Relaxed structures from a DFT study of an O vacancy in a stack of amorphous Al2O3 between TiN(001) electrodes with 5.2 more O per nm²

They can include metastable forms and reference structures, such as a clean host or a free molecule. Learned potentials proposed many of the starting structures, and made any amorphous part.

A periodic cell (Al68N65O113Ti65), relaxed in HSE06:
311
Lattice="10.79 0 0 0 10.79 0 0.1492 -0.0123 27.499" pbc="T T T"
Ti 6.305 5.948 0.023
Ti 8.82 4.114 0.097
Ti 2.309 5.036 0.123
N 4.312 5.475 0.099
Ti 8.087 8.504 0.113
N 0.97 0.542 0.179
N 5.144 1.309 0.189
N 9.299 2.172 0.166
N 2.67 2.973 0.194
N 6.804 3.815 0.189
N 0.166 4.607 0.156
N 8.476 6.358 0.161
Ti 10.627 6.825 0.15
N 5.923 7.942 0.218
N 10.107 8.824 0.226
N 3.476 9.613 0.228
N 7.62 10.448 0.172
N 1.814 7.159 0.268
N 9.698 0.093 2.198
N 3.069 0.908 2.227
Ti 5.165 1.351 2.236
N 7.212 1.732 2.216
N 0.577 2.57 2.199
N 4.725 3.387 2.227
Ti 6.736 3.808 2.244
N 8.869 4.227 2.159
Ti 0.177 4.584 2.247
N 2.243 5.045 2.209
N 6.377 5.893 2.165
Ti 8.414 6.338 2.227
N 10.539 6.723 2.218
N 3.887 7.542 2.225
N 8.034 8.392 2.195
N 1.409 9.231 2.233
N 5.547 10.034 2.23
Ti 0.948 0.515 2.258
Ti 9.271 2.094 2.263
Ti 2.711 2.945 2.259
Ti 4.345 5.436 2.278
Ti 1.883 7.17 2.296
Ti 5.885 7.942 2.251
Ti 10.153 8.884 2.295
Ti 3.444 9.65 2.265
Ti 7.655 10.458 2.267
Ti 9.69 0.106 4.333
N 0.992 0.49 4.336
N 5.136 1.311 4.321
N 9.293 2.149 4.329
N 2.646 2.974 4.326
N 6.799 3.799 4.34
Ti 8.919 4.221 4.324
N 0.161 4.639 4.323
Ti 2.185 5.07 4.324
Ti 6.408 5.878 4.311
N 8.459 6.297 4.324
Ti 10.515 6.662 4.308
N 5.974 7.957 4.328
Ti 8.017 8.388 4.319
Ti 1.41 9.175 4.34
N 3.475 9.608 4.335
N 7.627 10.457 4.339
Ti 3.093 0.862 4.364
Ti 7.195 1.716 4.351
Ti 0.591 2.612 4.358
Ti 4.705 3.361 4.391
N 4.306 5.466 4.354
N 1.81 7.13 4.354
Ti 3.909 7.575 4.38
N 10.11 8.79 4.353
Ti 5.547 10.04 4.357
Ti 0.935 0.443 6.42
Ti 5.17 1.335 6.4
Ti 9.29 2.1 6.411
Ti 2.66 2.955 6.402
Ti 6.785 3.838 6.447
Ti 0.148 4.657 6.388
Ti 8.468 6.346 6.41
N 10.521 6.71 6.442
Ti 1.783 7.134 6.438
Ti 5.969 7.912 6.393
Ti 10.134 8.8 6.449
Ti 3.423 9.614 6.397
Ti 7.702 10.408 6.405
N 9.704 0.062 6.469
N 3.058 0.887 6.474
N 7.224 1.714 6.473
N 0.572 2.561 6.482
N 4.722 3.373 6.504
N 8.883 4.223 6.476
N 2.219 5.042 6.484
Ti 4.327 5.43 6.455
N 6.4 5.885 6.481
N 3.893 7.533 6.492
N 8.04 8.374 6.488
N 1.396 9.192 6.475
N 5.556 10.016 6.458
N 1.01 0.471 8.459
N 5.125 1.301 8.463
N 9.309 2.136 8.453
N 2.65 2.942 8.479
N 6.817 3.789 8.497
N 4.329 5.45 8.493
N 8.442 6.323 8.484
N 1.775 7.104 8.457
N 5.994 7.934 8.481
N 10.096 8.794 8.509
N 3.47 9.586 8.468
N 7.649 10.447 8.501
Ti 3.043 0.831 8.617
Ti 7.232 1.644 8.621
Ti 4.628 3.281 8.574
Ti 8.949 4.18 8.614
N 0.14 4.662 8.555
Ti 3.946 7.582 8.595
Ti 5.538 10.016 8.635
Ti 0.616 2.563 8.655
Ti 2.131 5.082 8.669
Ti 6.483 5.931 8.665
Ti 7.981 8.448 8.785
Ti 1.404 9.143 8.768
Ti 9.774 0.099 8.864
Ti 10.418 6.745 8.937
O 7.185 1.898 10.423
O 9.958 0.182 10.546
O 3.041 0.856 10.536
O 4.827 3.534 10.503
O 8.682 4.09 10.52
O 2.521 5.104 10.456
O 6.278 5.549 10.466
O 3.942 7.253 10.479
O 1.546 8.951 10.473
O 5.516 9.931 10.465
O 0.602 2.588 10.589
Al 6.793 3.743 10.703
Al 4.404 5.47 10.674
O 10.133 6.914 10.66
O 7.888 8.554 10.755
Al 2.649 8.034 11.444
Al 10.029 3.415 11.469
Al 4.35 0.075 11.577
Al 1.974 1.828 11.655
Al 9.256 8.003 11.753
Al 6.809 9.655 11.828
Al 7.28 1.475 12.178
Al 1.928 4.947 12.156
O 3.591 9.322 12.244
O 2.661 3.333 12.301
Al 9.999 0.146 12.37
O 6.393 3.082 12.439
Al 4.524 3.242 12.408
O 1.986 6.735 12.443
O 8.198 10.69 12.394
O 5.912 0.321 12.468
O 9.112 2.229 12.459
O 0.214 4.486 12.478
O 4.446 5.131 12.478
O 10.388 9.163 12.528
O 0.913 0.905 12.752
O 3.899 1.415 12.758
O 6.088 8.586 13.167
O 8.694 7.7 13.471
Al 4.408 8.701 13.661
Al 10.44 8.305 14.081
Al 9.216 2.554 14.209
O 9.021 4.337 14.248
Al 4.882 5.602 14.162
Al 10.842 4.651 14.336
O 2.055 4.933 14.327
O 6.598 6.104 14.292
Al 1.991 6.833 14.267
O 3.861 7.129 14.25
O 1.507 8.568 14.33
O 9.858 0.618 14.395
Al 3.988 0.892 14.437
O 10.854 6.509 14.379
Al 7.169 7.906 14.391
Al 0.864 1.234 14.534
O 4.663 3.706 14.586
O 0.131 2.851 14.736
O 2.565 1.874 14.835
O 3.816 9.944 14.804
O 7.728 1.897 15.023
Al 2.899 3.539 15.061
Al 7.888 5.257 15.15
O 7.55 9.636 15.31
Al 8.465 0.309 15.406
O 5.176 1.249 15.647
Al 6.153 2.741 15.642
Al 2.285 9.473 15.572
O 10.128 8.584 15.797
O 1.304 0.082 15.87
O 6.172 7.796 16.092
O 7 4.202 16.183
O 8.692 6.397 16.249
Al 10.512 6.664 16.182
O 4.363 5.628 16.334
O 1.679 6.822 16.255
O 10.733 4.872 16.397
O 2.342 3.835 16.791
Al 2.745 5.549 16.945
Al 6.881 9.187 16.865
O 8.87 0.222 17.206
Al 5.548 6.561 17.161
O 2.759 8.884 17.228
Al 0.634 3.628 17.372
Al 9.76 9.255 17.387
Al 5.038 1.07 17.527
O 0.169 1.928 17.517
O 5.977 2.538 17.479
Al 1.416 0.601 17.606
O 5.577 10.086 17.648
O 3.253 0.941 17.707
O 10.497 7.439 17.931
Al 1.535 7.703 17.933
O 8.149 8.522 17.923
Al 8.379 6.734 17.968
Al 6.948 3.904 18.063
O 6.849 5.821 18.121
O 0.482 9.875 18.072
Al 4.171 9.12 18.229
Al 9.377 1.585 18.347
O 8.679 3.301 18.35
O 2.334 6.162 18.507
O 4.846 7.518 18.491
O 0.399 3.89 19.215
O 1.563 0.699 19.485
Al 3.309 1.014 19.526
O 5.118 1.072 19.506
O 9.214 6.073 19.452
Al 9.476 4.311 19.616
O 1.36 7.977 19.736
O 6.409 3.838 19.798
O 3.758 9.859 19.776
Al 0.873 9.85 19.877
Al 10.401 7.426 19.996
O 9.341 1.155 20.075
O 3.159 2.781 20.147
O 4.287 5.385 20.056
Al 2.75 6.331 20.221
Al 5.259 6.943 20.209
O 9.944 9.207 20.16
Al 4.721 3.693 20.396
Al 5.643 10.333 20.368
O 6.207 8.564 20.47
Al 1.549 3.455 20.567
O 1.784 5.145 21.136
O 3.713 7.563 21.109
O 8.82 3.768 21.165
Al 8.842 10.302 21.153
O 7.118 0.182 21.279
O 6.612 6.22 21.252
Al 6.984 4.375 21.49
O 1.658 9.901 21.472
Al 9.674 2.103 21.707
O 10.597 6.821 21.698
Al 3.341 9.245 21.666
O 0.583 2.7 21.829
Al 7.021 7.842 21.878
O 5.4 3.5 22.018
O 4.831 10.219 21.963
O 8.525 8.686 22.143
O 9.925 0.322 22.346
Al 0.929 5.726 22.557
Al 6.032 0.424 22.793
Al 0.702 10.423 22.886
Al 9.8 7.782 22.997
O 7.351 4.658 23.248
O 9.042 2.47 23.424
O 4.73 1.418 23.514
O 2.781 3.583 23.466
O 2.028 6.671 23.544
O 6.429 7.734 23.55
O 3.034 9.476 23.515
O 1.646 0.976 23.574
O 0.138 4.54 23.644
O 0.325 8.813 23.56
Al 1.259 2.764 23.68
Al 4.526 3.348 23.651
Al 9.017 4.325 23.795
O 9.032 6.437 23.819
O 4.724 5.299 23.878
O 7.337 10.633 23.867
Al 6.336 5.94 24.018
Al 3.299 0.413 24.057
Al 2.017 8.285 24.388
Al 8.544 1.091 24.506
Al 3.225 5.816 24.587
Al 6.963 9.042 24.707
O 9.728 0.267 25.506
O 0.703 2.885 25.493
O 4.866 3.323 25.482
O 3.55 7.374 25.472
O 9.208 4.507 25.601
Al 0.343 4.75 25.591
Al 8.759 6.474 25.614
O 3.259 0.778 25.73
O 7.455 1.83 25.655
O 2.141 5.07 25.744
O 6.924 6.002 25.662
O 8.243 8.29 25.668
O 5.669 9.692 25.663
O 10.642 6.537 25.817
O 1.542 9.17 25.789
Ti 4.89 3.358 27.186
Ti 9.854 0.128 27.265
Ti 0.749 2.515 27.343
Ti 3.932 7.536 27.28
Ti 3.238 0.901 27.434
Ti 7.335 1.695 27.378
Ti 5.637 9.964 27.404
Ti 1.544 9.261 27.494

A periodic cell (Al68N65O113Ti65), relaxed in HSE06:
311
Lattice="10.79 0 0 0 10.79 0 0.1492 -0.0123 27.499" pbc="T T T"
Ti 6.295 5.943 0.04
Ti 1.389 9.284 0.019
Ti 8.812 4.118 0.105
Ti 2.303 5.033 0.13
N 4.305 5.474 0.104
Ti 10.623 6.832 0.15
Ti 8.075 8.504 0.119
N 0.962 0.548 0.193
N 5.139 1.314 0.192
N 9.289 2.175 0.17
N 2.665 2.98 0.201
N 6.795 3.817 0.19
N 0.163 4.612 0.156
N 8.471 6.356 0.163
N 5.919 7.949 0.22
N 10.097 8.827 0.231
N 3.47 9.62 0.234
N 7.612 10.45 0.17
N 1.803 7.165 0.272
N 9.689 0.102 2.198
N 3.062 0.918 2.229
Ti 5.161 1.361 2.241
N 7.205 1.741 2.216
N 0.569 2.578 2.197
N 4.719 3.396 2.223
Ti 6.723 3.813 2.247
N 8.863 4.234 2.161
Ti 0.176 4.595 2.247
N 2.236 5.054 2.208
N 6.369 5.9 2.168
Ti 8.416 6.347 2.229
N 10.532 6.732 2.217
N 3.879 7.551 2.216
N 8.026 8.399 2.193
N 1.4 9.241 2.236
N 5.541 10.043 2.228
Ti 0.938 0.525 2.265
Ti 9.258 2.102 2.265
Ti 2.71 2.956 2.265
Ti 4.331 5.442 2.279
Ti 1.866 7.178 2.296
Ti 5.888 7.956 2.253
Ti 10.138 8.891 2.295
Ti 3.442 9.661 2.272
Ti 7.646 10.465 2.267
Ti 9.687 0.121 4.332
N 0.984 0.505 4.338
N 5.13 1.325 4.322
Ti 7.194 1.733 4.349
N 9.286 2.162 4.329
N 2.639 2.989 4.329
N 6.793 3.813 4.339
Ti 8.908 4.233 4.321
N 0.153 4.654 4.322
Ti 2.18 5.086 4.321
Ti 6.402 5.893 4.309
N 8.451 6.311 4.322
Ti 10.503 6.676 4.306
N 5.967 7.971 4.328
Ti 8.006 8.4 4.314
Ti 1.409 9.191 4.338
N 3.468 9.623 4.334
N 7.62 10.471 4.339
Ti 3.081 0.875 4.362
Ti 0.577 2.625 4.353
Ti 4.702 3.378 4.383
N 4.3 5.481 4.356
N 1.803 7.145 4.352
Ti 3.905 7.592 4.372
N 10.102 8.804 4.353
Ti 5.533 10.052 4.355
Ti 0.926 0.463 6.417
Ti 5.166 1.356 6.396
Ti 9.279 2.117 6.408
Ti 2.657 2.977 6.401
Ti 6.77 3.853 6.444
Ti 0.144 4.673 6.384
Ti 8.468 6.37 6.404
N 10.513 6.729 6.436
Ti 1.767 7.156 6.433
Ti 5.968 7.939 6.391
Ti 10.12 8.82 6.448
Ti 3.42 9.636 6.39
Ti 7.694 10.425 6.406
N 9.697 0.082 6.467
N 3.051 0.907 6.468
N 7.218 1.732 6.471
N 0.565 2.58 6.476
N 4.714 3.393 6.502
N 8.876 4.242 6.47
N 2.21 5.064 6.477
Ti 4.312 5.449 6.456
N 6.392 5.906 6.472
N 3.886 7.556 6.483
N 8.034 8.393 6.48
N 1.388 9.214 6.469
N 5.551 10.037 6.457
N 1.762 7.135 8.442
N 1.004 0.493 8.454
N 5.12 1.325 8.456
N 9.301 2.156 8.452
N 2.643 2.967 8.473
N 6.81 3.807 8.481
N 0.129 4.686 8.544
N 4.316 5.481 8.49
N 8.438 6.349 8.477
N 5.99 7.963 8.476
N 10.086 8.816 8.508
N 3.463 9.612 8.462
N 7.643 10.468 8.502
Ti 3.036 0.847 8.61
Ti 7.229 1.671 8.626
Ti 4.624 3.292 8.589
Ti 8.937 4.201 8.609
Ti 6.488 5.957 8.646
Ti 3.934 7.628 8.589
Ti 5.535 10.042 8.643
Ti 0.606 2.584 8.659
Ti 2.11 5.115 8.658
Ti 7.973 8.475 8.808
Ti 1.394 9.166 8.77
Ti 9.771 0.122 8.865
Ti 10.404 6.77 8.938
O 7.164 1.926 10.426
O 2.48 5.191 10.434
O 6.285 5.582 10.431
O 9.973 0.204 10.543
O 3.058 0.88 10.512
O 4.824 3.574 10.478
O 8.664 4.116 10.506
O 3.917 7.315 10.457
O 1.544 8.969 10.473
O 5.518 9.971 10.477
O 0.598 2.621 10.573
Al 4.387 5.521 10.586
Al 6.77 3.772 10.709
O 10.121 6.944 10.659
O 7.881 8.578 10.757
Al 10.016 3.443 11.45
Al 2.638 8.07 11.475
Al 4.351 0.112 11.584
Al 2.027 1.895 11.629
Al 9.257 8.039 11.764
Al 6.803 9.682 11.851
Al 1.906 5.024 12.147
Al 7.278 1.502 12.184
O 2.66 3.428 12.232
O 3.582 9.36 12.274
Al 10.042 0.17 12.369
O 9.104 2.259 12.438
O 6.374 3.122 12.446
O 0.187 4.556 12.425
O 4.466 5.261 12.351
O 8.206 10.716 12.378
O 5.899 0.35 12.505
Al 4.494 3.362 12.48
O 2.004 6.789 12.517
O 10.401 9.181 12.525
O 1.009 0.94 12.712
O 3.87 1.487 12.721
O 6.056 8.58 13.158
O 8.665 7.77 13.473
Al 4.393 8.745 13.7
Al 4.919 5.68 13.994
Al 10.402 8.379 14.124
Al 9.292 2.49 14.202
O 9.986 0.652 14.276
O 9.023 4.293 14.262
Al 10.845 4.648 14.264
O 6.618 6.116 14.321
O 3.885 7.151 14.344
Al 3.97 1.002 14.392
O 4.521 3.943 14.432
O 1.949 4.966 14.362
O 10.761 6.553 14.421
Al 1.968 6.855 14.392
Al 7.152 7.957 14.405
O 1.467 8.626 14.361
Al 0.969 1.31 14.489
O 0.179 2.877 14.663
O 3.821 10.037 14.825
O 2.625 2.043 14.88
O 7.942 1.735 15.099
Al 2.927 3.74 15.226
Al 7.905 5.239 15.156
O 7.394 9.728 15.271
Al 8.777 0.021 15.394
O 5.21 1.406 15.55
O 9.857 9.192 15.634
Al 2.284 9.508 15.592
Al 6.546 2.531 15.779
O 1.391 0.18 15.878
O 6.189 7.816 16.1
O 7.07 4.126 16.224
O 8.746 6.399 16.217
Al 10.601 6.447 16.222
O 1.563 6.949 16.216
O 10.746 4.741 16.485
O 4.518 5.41 16.716
Al 6.88 9.24 16.856
O 2.5 3.778 17.065
Al 5.659 6.572 17.189
O 8.907 0.236 17.267
Al 5.024 1.059 17.293
O 2.769 8.918 17.252
Al 9.754 9.3 17.4
Al 0.757 3.652 17.53
Al 1.419 0.616 17.622
O 0.214 1.959 17.59
O 6.2 2.317 17.579
O 5.583 10.174 17.661
O 3.344 0.95 17.776
O 10.424 7.524 17.75
Al 1.531 7.631 17.829
Al 3.395 5.072 17.95
Al 8.495 6.788 17.943
O 8.13 8.556 17.915
Al 7.002 3.897 18.102
O 0.494 9.889 18.062
O 6.975 5.83 18.15
Al 4.19 9.161 18.215
Al 9.394 1.601 18.372
O 8.718 3.33 18.419
O 4.9 7.589 18.447
O 2.089 6.067 18.523
O 0.441 3.872 19.346
O 1.589 0.645 19.496
O 9.327 6.114 19.455
Al 3.302 0.961 19.588
O 4.157 5.409 19.624
Al 9.523 4.336 19.671
O 1.333 7.948 19.688
O 6.372 3.777 19.805
O 3.859 9.889 19.792
Al 0.885 9.816 19.857
O 5.064 1.197 19.977
O 9.326 1.157 20.11
Al 5.22 6.907 20.119
Al 10.407 7.441 20.1
O 3.149 2.745 20.174
Al 2.638 6.371 20.198
O 9.96 9.203 20.178
Al 4.95 2.934 20.455
O 6.206 8.517 20.454
Al 5.637 10.265 20.474
Al 1.599 3.455 20.696
O 3.7 7.509 21.075
O 8.804 3.802 21.197
O 1.838 5.153 21.218
O 6.503 6.168 21.219
Al 8.839 10.281 21.172
O 7.116 0.132 21.326
Al 6.934 4.374 21.499
O 1.679 9.829 21.468
Al 9.663 2.09 21.727
O 10.629 6.816 21.758
Al 3.348 9.164 21.752
O 0.572 2.672 21.886
Al 6.979 7.787 21.869
O 5.451 3.375 22.07
O 8.508 8.616 22.116
O 4.885 10.036 22.078
O 9.924 0.288 22.362
Al 0.952 5.719 22.621
Al 6.03 0.344 22.865
Al 0.7 10.376 22.885
Al 9.773 7.76 23.038
O 7.327 4.667 23.247
O 9.024 2.457 23.432
O 2.776 3.47 23.426
O 4.706 1.341 23.518
O 1.626 0.92 23.592
O 2.046 6.677 23.586
O 6.417 7.691 23.553
O 0.3 8.789 23.586
O 2.998 9.438 23.553
Al 1.246 2.707 23.715
Al 4.507 3.292 23.68
O 0.134 4.534 23.667
Al 9.002 4.327 23.791
O 9.017 6.404 23.832
O 4.696 5.266 23.879
O 7.364 10.586 23.9
Al 6.309 5.91 24.046
Al 3.271 0.373 24.096
Al 1.981 8.269 24.446
Al 8.545 1.077 24.524
Al 3.25 5.852 24.644
Al 6.95 9 24.724
O 9.735 0.267 25.522
O 0.697 2.871 25.506
O 4.861 3.297 25.488
O 3.552 7.395 25.511
O 9.196 4.498 25.606
Al 0.339 4.737 25.598
Al 8.749 6.451 25.63
O 3.242 0.788 25.75
O 7.442 1.821 25.654
O 2.146 5.055 25.739
O 6.907 5.989 25.676
O 8.243 8.267 25.668
O 5.654 9.683 25.655
O 10.64 6.531 25.815
O 1.517 9.199 25.809
Ti 4.886 3.353 27.198
Ti 9.85 0.132 27.279
Ti 3.935 7.554 27.333
Ti 7.329 1.698 27.381
Ti 0.741 2.515 27.368
Ti 5.63 9.972 27.401
Ti 3.23 0.908 27.456
